Relaxed structures: Na2HgSe2

One point defect at a time was put into Na2HgSe2: Hg-on-Se antisite; Hg vacancy. The perfect cell has 25 atoms. Its lattice was held, and the atoms relaxed.

Na2HgSe2 (I4/mmm), relaxed in PBEsol (VASP):
{"group": "I4/mmm", "cell": {"a": 4.226, "c": 16.296}, "sites": [["Hg", "2a", 0, 0, 0], ["Na", "4e", 0, 0, 0.3365], ["Se", "4e", 0, 0, 0.1492]]}

A neutral Hg-on-Se antisite in Na2HgSe2 (I4/mmm), 25-atom cell, relaxed in PBEsol (VASP):
{"group": "I4", "cell": {"a": 9.45, "c": 16.296}, "sites": [["Hg", "2a", 0, 0, 0.0294], ["Hg", "2a", 0, 0, 0.2076], ["Hg", "8c", 0.1204, 0.681, 0.7027], ["Na", "2a", 0, 0, 0.5432], ["Na", "2a", 0, 0, 0.8465], ["Na", "8c", 0.101, 0.7123, 0.3632], ["Na", "8c", 0.1072, 0.6642, 0.0303], ["Se", "2a", 0, 0, 0.3737], ["Se", "8c", 0.0921, 0.6989, 0.8502], ["Se", "8c", 0.1312, 0.6937, 0.5534]]}

A neutral Hg vacancy in Na2HgSe2 (I4/mmm), 25-atom cell, spin-polarized, relaxed in PBEsol (VASP):
{"group": "I4/m", "cell": {"a": 9.45, "c": 16.296}, "sites": [["Hg", "8h", 0.1001, 0.6987, 0.5], ["Na", "4e", 0, 0, 0.3251], ["Na", "16i", 0.0984, 0.7086, 0.1605], ["Se", "4e", 0, 0, 0.1461], ["Se", "16i", 0.0986, 0.6986, 0.3509]]}
